Relaxed structures from a DFT study of the reaction GeH2* → GeH* + H* (decomposition of an adsorbed fragment; the group's H moves to a surface Ge atom that is bonded to its site) bridging neighbouring atoms of two dimers in one row (Ge and Ge) on otherwise clean Si(001)-2×1, with its top layer of Ge

They can include metastable forms and reference structures, such as a clean host or a free molecule. Learned potentials proposed many of the starting structures, and made any amorphous part.

A slab (Ge17H34Si96), relaxed in r2SCAN+rVV10 with the first 64 atoms held:
147
Lattice="15.3748 0 0 0 15.3748 0 0 0 25" pbc="T T F"
H 1.922 0.789 6
H 5.766 0.789 6
H 9.609 0.789 6
H 13.453 0.789 6
H 1.922 3.055 6
H 5.766 3.055 6
H 9.609 3.055 6
H 13.453 3.055 6
H 1.922 4.633 6
H 5.766 4.633 6
H 9.609 4.633 6
H 13.453 4.633 6
H 1.922 6.899 6
H 5.766 6.899 6
H 9.609 6.899 6
H 13.453 6.899 6
H 1.922 8.476 6
H 5.766 8.476 6
H 9.609 8.476 6
H 13.453 8.476 6
H 1.922 10.742 6
H 5.766 10.742 6
H 9.609 10.742 6
H 13.453 10.742 6
H 1.922 12.32 6
H 5.766 12.32 6
H 9.609 12.32 6
H 13.453 12.32 6
H 1.922 14.586 6
H 5.766 14.586 6
H 9.609 14.586 6
H 13.453 14.586 6
Si 1.922 1.922 6.968
Si 5.766 1.922 6.968
Si 9.609 1.922 6.968
Si 13.453 1.922 6.968
Si 1.922 5.766 6.968
Si 5.766 5.766 6.968
Si 9.609 5.766 6.968
Si 13.453 5.766 6.968
Si 1.922 9.609 6.968
Si 5.766 9.609 6.968
Si 9.609 9.609 6.968
Si 13.453 9.609 6.968
Si 1.922 13.453 6.968
Si 5.766 13.453 6.968
Si 9.609 13.453 6.968
Si 13.453 13.453 6.968
Si 0 1.922 8.327
Si 3.844 1.922 8.327
Si 7.687 1.922 8.327
Si 11.531 1.922 8.327
Si 0 5.766 8.327
Si 3.844 5.766 8.327
Si 7.687 5.766 8.327
Si 11.531 5.766 8.327
Si 0 9.609 8.327
Si 3.844 9.609 8.327
Si 7.687 9.609 8.327
Si 11.531 9.609 8.327
Si 0 13.453 8.327
Si 3.844 13.453 8.327
Si 7.687 13.453 8.327
Si 11.531 13.453 8.327
Si 15.327 0.001 9.68
Si 3.893 3.846 9.691
Si 7.673 3.843 9.693
Si 11.557 3.85 9.706
Si 15.344 3.845 9.693
Si 3.856 7.68 9.677
Si 7.651 7.69 9.685
Si 11.572 7.675 9.669
Si 15.335 7.683 9.68
Si 3.887 11.538 9.674
Si 7.667 11.533 9.672
Si 11.593 11.544 9.666
Si 15.363 11.531 9.683
Si 3.865 15.373 9.691
Si 7.637 15.371 9.692
Si 11.531 15.369 9.692
Si 9.625 7.652 10.939
Si 9.641 11.559 10.92
Si 1.9 0.005 10.963
Si 1.936 3.847 10.963
Si 9.607 3.87 11.014
Si 1.905 7.686 10.966
Si 1.945 11.533 10.964
Si 9.577 15.363 10.996
Si 13.428 0.01 11.109
Si 5.792 3.849 11.131
Si 13.456 3.856 11.141
Si 5.741 7.667 11.1
Si 13.449 7.664 11.112
Si 5.777 11.547 11.1
Si 13.474 11.524 11.112
Si 5.749 15.371 11.14
Si 9.708 9.622 12.174
Si 1.915 1.925 12.3
Si 9.595 1.919 12.325
Si 1.907 5.766 12.306
Si 1.944 9.611 12.301
Si 9.518 13.417 12.334
Si 1.913 13.457 12.297
Si 9.605 5.798 12.369
Si 5.744 9.602 12.442
Si 5.763 1.928 12.529
Si 13.443 1.918 12.524
Si 5.766 5.773 12.54
Si 13.484 9.596 12.49
Si 5.764 13.445 12.543
Si 13.477 13.455 12.487
Si 13.399 5.769 12.555
Si 7.832 9.598 13.488
Si 11.466 13.445 13.742
Si 0.068 1.796 13.794
Si 7.754 1.818 13.82
Si 3.761 2.054 13.796
Si 11.452 2.053 13.819
Si 3.759 5.633 13.792
Si 0.05 5.899 13.792
Si 11.505 9.373 13.753
Si 0.09 9.468 13.784
Si 3.794 9.732 13.794
Si 3.756 13.322 13.791
Si 0.074 13.584 13.8
Si 11.399 5.8 13.856
Si 7.731 5.902 13.889
Si 7.727 13.506 13.892
Ge 2.902 0.001 14.604
Ge 10.489 0.045 14.643
Ge 0.919 3.853 14.605
Ge 2.915 7.686 14.606
Ge 10.645 11.397 14.585
Ge 0.932 11.523 14.597
Ge 8.672 3.853 14.663
Ge 8.507 7.906 15.042
Ge 8.194 11.388 15.026
Ge 0.52 0.005 15.41
Ge 3.303 3.845 15.41
Ge 11.046 3.891 15.375
Ge 0.529 7.685 15.408
Ge 11.042 7.666 15.408
Ge 3.317 11.527 15.403
Ge 8.128 15.373 15.435
H 6.027 9.611 16.676
Ge 7.567 9.572 16.666
H 8.055 9.684 18.119

A slab (Ge17H36Si96), relaxed in r2SCAN+rVV10 with the first 64 atoms held:
149
Lattice="15.3748 0 0 0 15.3748 0 0 0 25" pbc="T T F"
H 1.922 0.789 6
H 5.766 0.789 6
H 9.609 0.789 6
H 13.453 0.789 6
H 1.922 3.055 6
H 5.766 3.055 6
H 9.609 3.055 6
H 13.453 3.055 6
H 1.922 4.633 6
H 5.766 4.633 6
H 9.609 4.633 6
H 13.453 4.633 6
H 1.922 6.899 6
H 5.766 6.899 6
H 9.609 6.899 6
H 13.453 6.899 6
H 1.922 8.476 6
H 5.766 8.476 6
H 9.609 8.476 6
H 13.453 8.476 6
H 1.922 10.742 6
H 5.766 10.742 6
H 9.609 10.742 6
H 13.453 10.742 6
H 1.922 12.32 6
H 5.766 12.32 6
H 9.609 12.32 6
H 13.453 12.32 6
H 1.922 14.586 6
H 5.766 14.586 6
H 9.609 14.586 6
H 13.453 14.586 6
Si 1.922 1.922 6.968
Si 5.766 1.922 6.968
Si 9.609 1.922 6.968
Si 13.453 1.922 6.968
Si 1.922 5.766 6.968
Si 5.766 5.766 6.968
Si 9.609 5.766 6.968
Si 13.453 5.766 6.968
Si 1.922 9.609 6.968
Si 5.766 9.609 6.968
Si 9.609 9.609 6.968
Si 13.453 9.609 6.968
Si 1.922 13.453 6.968
Si 5.766 13.453 6.968
Si 9.609 13.453 6.968
Si 13.453 13.453 6.968
Si 0 1.922 8.327
Si 3.844 1.922 8.327
Si 7.687 1.922 8.327
Si 11.531 1.922 8.327
Si 0 5.766 8.327
Si 3.844 5.766 8.327
Si 7.687 5.766 8.327
Si 11.531 5.766 8.327
Si 0 9.609 8.327
Si 3.844 9.609 8.327
Si 7.687 9.609 8.327
Si 11.531 9.609 8.327
Si 0 13.453 8.327
Si 3.844 13.453 8.327
Si 7.687 13.453 8.327
Si 11.531 13.453 8.327
Si 7.639 -0.001 9.694
Si 15.32 0 9.685
Si 3.892 3.846 9.691
Si 7.67 3.843 9.689
Si 11.559 3.849 9.702
Si 15.346 3.845 9.691
Si 3.856 7.681 9.678
Si 7.646 7.683 9.676
Si 11.569 7.672 9.664
Si 15.331 7.684 9.683
Si 3.89 11.539 9.675
Si 7.671 11.536 9.673
Si 11.596 11.544 9.666
Si 15.366 11.533 9.684
Si 3.865 15.372 9.695
Si 11.527 15.37 9.696
Si 9.615 7.649 10.921
Si 9.645 11.565 10.919
Si 1.897 0.002 10.964
Si 1.936 3.846 10.964
Si 9.605 3.858 11.004
Si 1.904 7.689 10.966
Si 1.949 11.534 10.965
Si 9.572 15.355 11.004
Si 13.42 0.004 11.12
Si 5.792 3.845 11.131
Si 13.458 3.851 11.136
Si 5.743 7.674 11.1
Si 13.44 7.675 11.116
Si 13.479 11.534 11.113
Si 5.78 11.553 11.1
Si 5.752 15.366 11.144
Si 9.717 9.608 12.134
Si 1.915 1.924 12.3
Si 9.596 1.918 12.324
Si 1.909 5.766 12.302
Si 9.594 5.788 12.346
Si 1.948 9.612 12.303
Si 9.543 13.422 12.344
Si 1.915 13.456 12.302
Si 5.759 9.612 12.443
Si 5.763 1.924 12.531
Si 13.439 1.92 12.527
Si 5.757 5.774 12.532
Si 13.419 5.769 12.544
Si 13.488 9.606 12.494
Si 13.452 13.453 12.513
Si 5.782 13.441 12.556
Si 7.862 9.619 13.471
Si 11.463 9.602 13.698
Si 0.067 1.795 13.794
Si 7.754 1.796 13.823
Si 3.76 2.051 13.796
Si 11.447 2.055 13.82
Si 3.757 5.635 13.793
Si 11.405 5.695 13.827
Si 0.059 5.9 13.796
Si 0.095 9.48 13.786
Si 3.805 9.74 13.794
Si 3.765 13.323 13.793
Si 11.437 13.408 13.77
Si 0.069 13.583 13.799
Si 7.728 5.866 13.869
Si 7.756 13.483 13.905
Ge 10.529 0.036 14.65
Ge 0.924 3.849 14.604
Ge 2.921 7.695 14.602
Ge 0.942 11.532 14.603
Ge 2.902 15.372 14.607
Ge 8.662 3.824 14.671
Ge 10.875 7.707 15.002
Ge 8.385 7.898 15.039
Ge 8.313 11.374 15.018
Ge 10.808 11.471 15.018
Ge 0.519 0.003 15.408
Ge 3.307 3.844 15.41
Ge 11.042 3.865 15.418
Ge 0.538 7.693 15.406
Ge 3.327 11.531 15.406
Ge 8.161 15.362 15.437
H 11.421 7.787 16.437
H 11.402 11.455 16.434
H 6.033 9.596 16.686
Ge 7.571 9.626 16.663
H 8.079 9.623 18.113

A slab (Ge17H34Si96), relaxed in r2SCAN+rVV10 with the first 64 atoms held:
147
Lattice="15.3748 0 0 0 15.3748 0 0 0 25" pbc="T T F"
H 1.922 0.789 6
H 5.766 0.789 6
H 9.609 0.789 6
H 13.453 0.789 6
H 1.922 3.055 6
H 5.766 3.055 6
H 9.609 3.055 6
H 13.453 3.055 6
H 1.922 4.633 6
H 5.766 4.633 6
H 9.609 4.633 6
H 13.453 4.633 6
H 1.922 6.899 6
H 5.766 6.899 6
H 9.609 6.899 6
H 13.453 6.899 6
H 1.922 8.476 6
H 5.766 8.476 6
H 9.609 8.476 6
H 13.453 8.476 6
H 1.922 10.742 6
H 5.766 10.742 6
H 9.609 10.742 6
H 13.453 10.742 6
H 1.922 12.32 6
H 5.766 12.32 6
H 9.609 12.32 6
H 13.453 12.32 6
H 1.922 14.586 6
H 5.766 14.586 6
H 9.609 14.586 6
H 13.453 14.586 6
Si 1.922 1.922 6.968
Si 5.766 1.922 6.968
Si 9.609 1.922 6.968
Si 13.453 1.922 6.968
Si 1.922 5.766 6.968
Si 5.766 5.766 6.968
Si 9.609 5.766 6.968
Si 13.453 5.766 6.968
Si 1.922 9.609 6.968
Si 5.766 9.609 6.968
Si 9.609 9.609 6.968
Si 13.453 9.609 6.968
Si 1.922 13.453 6.968
Si 5.766 13.453 6.968
Si 9.609 13.453 6.968
Si 13.453 13.453 6.968
Si 0 1.922 8.327
Si 3.844 1.922 8.327
Si 7.687 1.922 8.327
Si 11.531 1.922 8.327
Si 0 5.766 8.327
Si 3.844 5.766 8.327
Si 7.687 5.766 8.327
Si 11.531 5.766 8.327
Si 0 9.609 8.327
Si 3.844 9.609 8.327
Si 7.687 9.609 8.327
Si 11.531 9.609 8.327
Si 0 13.453 8.327
Si 3.844 13.453 8.327
Si 7.687 13.453 8.327
Si 11.531 13.453 8.327
Si 15.321 0 9.684
Si 3.891 3.845 9.689
Si 7.668 3.845 9.688
Si 11.558 3.85 9.702
Si 15.348 3.844 9.689
Si 3.856 7.68 9.676
Si 7.649 7.685 9.68
Si 11.568 7.673 9.667
Si 15.332 7.684 9.682
Si 3.89 11.539 9.674
Si 7.676 11.536 9.677
Si 11.596 11.545 9.669
Si 15.368 11.533 9.683
Si 3.863 15.372 9.693
Si 7.637 15.373 9.693
Si 11.525 15.369 9.697
Si 9.619 7.657 10.932
Si 9.65 11.571 10.933
Si 1.897 0.002 10.963
Si 1.936 3.844 10.964
Si 9.603 3.861 11.003
Si 1.905 7.687 10.965
Si 1.95 11.533 10.964
Si 9.569 15.353 11.004
Si 13.422 0.003 11.117
Si 5.789 3.844 11.128
Si 13.46 3.846 11.132
Si 5.741 7.672 11.097
Si 13.441 7.673 11.114
Si 13.482 11.534 11.111
Si 5.78 11.555 11.098
Si 5.749 15.366 11.141
Si 9.712 9.615 12.157
Si 1.914 1.923 12.301
Si 9.593 1.92 12.316
Si 1.909 5.765 12.301
Si 1.949 9.61 12.301
Si 1.916 13.455 12.3
Si 9.588 5.796 12.354
Si 5.748 9.611 12.436
Si 9.54 13.423 12.361
Si 5.762 1.923 12.528
Si 13.44 1.917 12.524
Si 5.752 5.77 12.528
Si 13.427 5.765 12.537
Si 13.498 9.606 12.488
Si 13.46 13.454 12.508
Si 5.78 13.444 12.553
Si 7.84 9.622 13.47
Si 11.49 9.603 13.71
Si 0.066 1.793 13.795
Si 7.752 1.791 13.817
Si 11.443 2.041 13.806
Si 3.761 2.053 13.796
Si 3.755 5.635 13.792
Si 11.42 5.666 13.819
Si 0.062 5.898 13.795
Si 0.099 9.478 13.785
Si 3.802 9.74 13.794
Si 3.764 13.325 13.791
Si 11.454 13.402 13.774
Si 0.072 13.583 13.798
Si 7.717 5.864 13.871
Si 7.744 13.489 13.91
Ge 2.904 0 14.606
Ge 10.536 0.021 14.643
Ge 0.924 3.846 14.605
Ge 2.921 7.695 14.602
Ge 0.943 11.531 14.602
Ge 8.657 3.819 14.663
Ge 10.86 7.688 14.959
Ge 8.363 7.899 15.037
Ge 8.285 11.377 15.016
Ge 10.801 11.473 15.017
Ge 0.522 0.002 15.409
Ge 3.307 3.845 15.41
Ge 11.039 3.843 15.41
Ge 0.536 7.691 15.407
Ge 3.327 11.533 15.405
Ge 8.166 15.365 15.439
H 6.019 9.585 16.692
Ge 7.556 9.629 16.665
H 8.068 9.625 18.113

A slab (Ge17H36Si96), relaxed in r2SCAN+rVV10 with the first 64 atoms held:
149
Lattice="15.3748 0 0 0 15.3748 0 0 0 25" pbc="T T F"
H 1.922 0.789 6
H 5.766 0.789 6
H 9.609 0.789 6
H 13.453 0.789 6
H 1.922 3.055 6
H 5.766 3.055 6
H 9.609 3.055 6
H 13.453 3.055 6
H 1.922 4.633 6
H 5.766 4.633 6
H 9.609 4.633 6
H 13.453 4.633 6
H 1.922 6.899 6
H 5.766 6.899 6
H 9.609 6.899 6
H 13.453 6.899 6
H 1.922 8.476 6
H 5.766 8.476 6
H 9.609 8.476 6
H 13.453 8.476 6
H 1.922 10.742 6
H 5.766 10.742 6
H 9.609 10.742 6
H 13.453 10.742 6
H 1.922 12.32 6
H 5.766 12.32 6
H 9.609 12.32 6
H 13.453 12.32 6
H 1.922 14.586 6
H 5.766 14.586 6
H 9.609 14.586 6
H 13.453 14.586 6
Si 1.922 1.922 6.968
Si 5.766 1.922 6.968
Si 9.609 1.922 6.968
Si 13.453 1.922 6.968
Si 1.922 5.766 6.968
Si 5.766 5.766 6.968
Si 9.609 5.766 6.968
Si 13.453 5.766 6.968
Si 1.922 9.609 6.968
Si 5.766 9.609 6.968
Si 9.609 9.609 6.968
Si 13.453 9.609 6.968
Si 1.922 13.453 6.968
Si 5.766 13.453 6.968
Si 9.609 13.453 6.968
Si 13.453 13.453 6.968
Si 0 1.922 8.327
Si 3.844 1.922 8.327
Si 7.687 1.922 8.327
Si 11.531 1.922 8.327
Si 0 5.766 8.327
Si 3.844 5.766 8.327
Si 7.687 5.766 8.327
Si 11.531 5.766 8.327
Si 0 9.609 8.327
Si 3.844 9.609 8.327
Si 7.687 9.609 8.327
Si 11.531 9.609 8.327
Si 0 13.453 8.327
Si 3.844 13.453 8.327
Si 7.687 13.453 8.327
Si 11.531 13.453 8.327
Si 7.638 -0.001 9.694
Si 15.32 0 9.685
Si 3.892 3.846 9.691
Si 7.67 3.843 9.689
Si 11.559 3.849 9.702
Si 15.346 3.845 9.691
Si 3.856 7.681 9.678
Si 7.646 7.684 9.677
Si 11.569 7.673 9.665
Si 15.332 7.684 9.683
Si 3.889 11.539 9.675
Si 7.671 11.536 9.673
Si 11.596 11.544 9.666
Si 15.366 11.533 9.684
Si 3.865 15.372 9.695
Si 11.527 15.37 9.697
Si 9.615 7.65 10.921
Si 9.645 11.565 10.919
Si 1.897 0.001 10.964
Si 1.935 3.844 10.964
Si 9.605 3.858 11.003
Si 1.904 7.688 10.966
Si 1.949 11.533 10.966
Si 9.572 15.356 11.004
Si 13.42 0.004 11.12
Si 5.792 3.845 11.131
Si 13.458 3.85 11.136
Si 5.743 7.674 11.1
Si 13.44 7.674 11.116
Si 13.479 11.534 11.113
Si 5.78 11.553 11.1
Si 5.752 15.366 11.144
Si 9.717 9.608 12.135
Si 1.915 1.923 12.301
Si 9.597 1.919 12.324
Si 1.908 5.765 12.301
Si 9.594 5.789 12.346
Si 1.949 9.61 12.304
Si 9.543 13.422 12.343
Si 1.915 13.455 12.302
Si 5.758 9.612 12.444
Si 5.763 1.925 12.531
Si 13.44 1.92 12.527
Si 5.757 5.774 12.532
Si 13.419 5.769 12.544
Si 13.489 9.606 12.493
Si 13.453 13.454 12.513
Si 5.782 13.442 12.555
Si 7.86 9.62 13.472
Si 11.464 9.602 13.698
Si 0.067 1.794 13.795
Si 7.753 1.797 13.823
Si 3.761 2.054 13.797
Si 11.447 2.055 13.82
Si 3.755 5.635 13.791
Si 11.405 5.695 13.827
Si 0.059 5.899 13.796
Si 0.095 9.479 13.786
Si 3.805 9.741 13.796
Si 3.765 13.325 13.792
Si 11.437 13.409 13.769
Si 0.069 13.583 13.799
Si 7.728 5.867 13.869
Si 7.756 13.483 13.905
Ge 2.904 0 14.606
Ge 10.527 0.036 14.648
Ge 0.923 3.848 14.605
Ge 2.922 7.696 14.602
Ge 0.941 11.532 14.603
Ge 8.663 3.824 14.671
Ge 10.876 7.707 15.002
Ge 8.386 7.899 15.038
Ge 8.317 11.375 15.018
Ge 10.811 11.472 15.016
Ge 0.522 0.003 15.41
Ge 3.305 3.846 15.41
Ge 11.044 3.865 15.419
Ge 0.538 7.692 15.406
Ge 3.326 11.534 15.406
Ge 8.16 15.362 15.436
H 11.42 7.787 16.438
H 11.402 11.457 16.434
H 6.052 9.607 16.711
Ge 7.588 9.629 16.666
H 8.119 9.62 18.109

A slab (Ge17H34Si96), relaxed in r2SCAN+rVV10 with the first 64 atoms held:
147
Lattice="15.3748 0 0 0 15.3748 0 0 0 25" pbc="T T F"
H 1.922 0.789 6
H 5.766 0.789 6
H 9.609 0.789 6
H 13.453 0.789 6
H 1.922 3.055 6
H 5.766 3.055 6
H 9.609 3.055 6
H 13.453 3.055 6
H 1.922 4.633 6
H 5.766 4.633 6
H 9.609 4.633 6
H 13.453 4.633 6
H 1.922 6.899 6
H 5.766 6.899 6
H 9.609 6.899 6
H 13.453 6.899 6
H 1.922 8.476 6
H 5.766 8.476 6
H 9.609 8.476 6
H 13.453 8.476 6
H 1.922 10.742 6
H 5.766 10.742 6
H 9.609 10.742 6
H 13.453 10.742 6
H 1.922 12.32 6
H 5.766 12.32 6
H 9.609 12.32 6
H 13.453 12.32 6
H 1.922 14.586 6
H 5.766 14.586 6
H 9.609 14.586 6
H 13.453 14.586 6
Si 1.922 1.922 6.968
Si 5.766 1.922 6.968
Si 9.609 1.922 6.968
Si 13.453 1.922 6.968
Si 1.922 5.766 6.968
Si 5.766 5.766 6.968
Si 9.609 5.766 6.968
Si 13.453 5.766 6.968
Si 1.922 9.609 6.968
Si 5.766 9.609 6.968
Si 9.609 9.609 6.968
Si 13.453 9.609 6.968
Si 1.922 13.453 6.968
Si 5.766 13.453 6.968
Si 9.609 13.453 6.968
Si 13.453 13.453 6.968
Si 0 1.922 8.327
Si 3.844 1.922 8.327
Si 7.687 1.922 8.327
Si 11.531 1.922 8.327
Si 0 5.766 8.327
Si 3.844 5.766 8.327
Si 7.687 5.766 8.327
Si 11.531 5.766 8.327
Si 0 9.609 8.327
Si 3.844 9.609 8.327
Si 7.687 9.609 8.327
Si 11.531 9.609 8.327
Si 0 13.453 8.327
Si 3.844 13.453 8.327
Si 7.687 13.453 8.327
Si 11.531 13.453 8.327
Si 7.641 -0.001 9.692
Si 15.323 0 9.684
Si 3.89 3.844 9.686
Si 7.671 3.843 9.682
Si 11.571 3.847 9.692
Si 15.354 3.843 9.684
Si 3.85 7.682 9.676
Si 7.653 7.688 9.684
Si 11.557 7.684 9.678
Si 15.326 7.686 9.684
Si 3.885 11.536 9.674
Si 7.678 11.533 9.68
Si 11.585 11.534 9.683
Si 15.361 11.532 9.682
Si 3.863 15.373 9.692
Si 11.536 15.373 9.691
Si 1.898 0 10.965
Si 1.938 3.843 10.963
Si 9.614 3.85 10.978
Si 1.9 7.688 10.966
Si 9.607 7.69 10.965
Si 1.944 11.534 10.962
Si 9.633 11.548 10.963
Si 9.582 15.364 10.991
Si 13.427 0 11.118
Si 5.79 3.835 11.119
Si 13.471 3.844 11.124
Si 5.741 7.675 11.091
Si 13.436 7.684 11.122
Si 5.78 11.549 11.094
Si 13.482 11.533 11.118
Si 5.75 15.366 11.134
Si 1.919 1.923 12.301
Si 9.61 1.925 12.313
Si 1.913 5.764 12.3
Si 9.628 5.778 12.309
Si 1.938 9.613 12.298
Si 9.744 9.625 12.267
Si 9.588 13.442 12.338
Si 1.919 13.453 12.302
Si 5.722 9.61 12.442
Si 5.768 1.919 12.527
Si 13.447 1.92 12.518
Si 5.738 5.767 12.506
Si 13.437 5.761 12.523
Si 13.47 9.611 12.51
Si 5.775 13.44 12.538
Si 13.445 13.455 12.512
Si 7.788 9.585 13.557
Si 0.069 1.792 13.792
Si 7.763 1.771 13.811
Si 3.766 2.049 13.795
Si 11.455 2.04 13.806
Si 3.756 5.63 13.796
Si 11.435 5.673 13.801
Si 7.737 5.789 13.783
Si 0.065 5.895 13.792
Si 0.088 9.483 13.782
Si 3.784 9.74 13.798
Si 11.498 9.728 13.803
Si 3.768 13.32 13.793
Si 11.46 13.307 13.799
Si 7.763 13.521 13.845
Si 0.067 13.581 13.791
Ge 0.927 3.844 14.604
Ge 2.914 7.689 14.6
Ge 0.937 11.534 14.602
Ge 2.907 15.37 14.603
Ge 10.594 15.355 14.604
Ge 8.686 3.784 14.657
Ge 8.606 11.499 14.862
Ge 8.504 7.724 14.972
Ge 10.995 7.708 14.966
Ge 3.311 3.838 15.413
Ge 11.066 3.854 15.413
Ge 0.532 7.692 15.401
Ge 3.325 11.532 15.412
Ge 11.085 11.511 15.423
Ge 0.524 15.373 15.404
Ge 8.217 15.35 15.416
H 5.976 9.548 15.848
Ge 7.511 9.642 16.171
H 11.423 7.705 16.442

A slab (Ge17H34Si96), relaxed in r2SCAN+rVV10 with the first 64 atoms held:
147
Lattice="15.3748 0 0 0 15.3748 0 0 0 25" pbc="T T F"
H 1.922 0.789 6
H 5.766 0.789 6
H 9.609 0.789 6
H 13.453 0.789 6
H 1.922 3.055 6
H 5.766 3.055 6
H 9.609 3.055 6
H 13.453 3.055 6
H 1.922 4.633 6
H 5.766 4.633 6
H 9.609 4.633 6
H 13.453 4.633 6
H 1.922 6.899 6
H 5.766 6.899 6
H 9.609 6.899 6
H 13.453 6.899 6
H 1.922 8.476 6
H 5.766 8.476 6
H 9.609 8.476 6
H 13.453 8.476 6
H 1.922 10.742 6
H 5.766 10.742 6
H 9.609 10.742 6
H 13.453 10.742 6
H 1.922 12.32 6
H 5.766 12.32 6
H 9.609 12.32 6
H 13.453 12.32 6
H 1.922 14.586 6
H 5.766 14.586 6
H 9.609 14.586 6
H 13.453 14.586 6
Si 1.922 1.922 6.968
Si 5.766 1.922 6.968
Si 9.609 1.922 6.968
Si 13.453 1.922 6.968
Si 1.922 5.766 6.968
Si 5.766 5.766 6.968
Si 9.609 5.766 6.968
Si 13.453 5.766 6.968
Si 1.922 9.609 6.968
Si 5.766 9.609 6.968
Si 9.609 9.609 6.968
Si 13.453 9.609 6.968
Si 1.922 13.453 6.968
Si 5.766 13.453 6.968
Si 9.609 13.453 6.968
Si 13.453 13.453 6.968
Si 0 1.922 8.327
Si 3.844 1.922 8.327
Si 7.687 1.922 8.327
Si 11.531 1.922 8.327
Si 0 5.766 8.327
Si 3.844 5.766 8.327
Si 7.687 5.766 8.327
Si 11.531 5.766 8.327
Si 0 9.609 8.327
Si 3.844 9.609 8.327
Si 7.687 9.609 8.327
Si 11.531 9.609 8.327
Si 0 13.453 8.327
Si 3.844 13.453 8.327
Si 7.687 13.453 8.327
Si 11.531 13.453 8.327
Si 3.864 -0.001 9.69
Si 7.641 -0.001 9.689
Si 15.329 0.002 9.681
Si 3.893 3.845 9.687
Si 7.678 3.843 9.688
Si 11.57 3.846 9.696
Si 15.351 3.844 9.689
Si 3.85 7.683 9.677
Si 7.649 7.688 9.68
Si 11.558 7.683 9.679
Si 15.328 7.685 9.681
Si 3.882 11.537 9.674
Si 7.675 11.531 9.68
Si 11.578 11.533 9.684
Si 15.357 11.532 9.684
Si 11.541 15.372 9.686
Si 1.902 0.003 10.964
Si 1.939 3.846 10.963
Si 9.621 3.851 10.993
Si 1.9 7.688 10.966
Si 9.601 7.665 10.957
Si 1.941 11.534 10.962
Si 9.628 11.521 10.968
Si 9.586 15.363 10.98
Si 5.751 0.002 11.133
Si 13.433 0.009 11.11
Si 5.794 3.844 11.121
Si 13.467 3.854 11.133
Si 5.741 7.676 11.093
Si 13.442 7.677 11.118
Si 13.473 11.525 11.12
Si 5.777 11.551 11.093
Si 1.921 1.925 12.301
Si 9.609 1.912 12.315
Si 1.913 5.765 12.303
Si 9.645 5.776 12.331
Si 1.937 9.614 12.299
Si 9.743 9.583 12.268
Si 9.571 13.433 12.311
Si 1.919 13.455 12.299
Si 5.721 9.612 12.442
Si 5.77 1.93 12.529
Si 13.45 1.922 12.519
Si 5.75 5.774 12.516
Si 13.416 5.768 12.539
Si 13.47 9.602 12.51
Si 5.766 13.449 12.53
Si 13.469 13.461 12.495
Si 7.787 9.63 13.555
Si 11.461 13.421 13.744
Si 0.073 1.797 13.793
Si 7.768 1.81 13.811
Si 3.768 2.057 13.796
Si 11.461 2.061 13.812
Si 3.761 5.635 13.795
Si 7.745 5.833 13.809
Si 11.43 5.799 13.84
Si 0.058 5.899 13.788
Si 0.087 9.477 13.784
Si 11.5 9.47 13.803
Si 3.783 9.741 13.798
Si 3.765 13.326 13.792
Si 0.075 13.585 13.796
Si 7.757 13.565 13.829
Ge 2.909 0.004 14.603
Ge 10.547 0.044 14.636
Ge 0.925 3.853 14.603
Ge 2.914 7.69 14.603
Ge 0.936 11.529 14.599
Ge 8.709 3.828 14.651
Ge 8.683 7.757 14.917
Ge 8.424 11.526 14.926
Ge 10.91 11.46 14.985
Ge 0.528 0.005 15.408
Ge 8.17 0.006 15.428
Ge 3.309 3.846 15.412
Ge 11.079 3.903 15.373
Ge 0.53 7.689 15.405
Ge 11.165 7.666 15.406
Ge 3.323 11.535 15.41
H 5.977 9.57 15.845
Ge 7.514 9.577 16.171
H 11.379 11.529 16.446
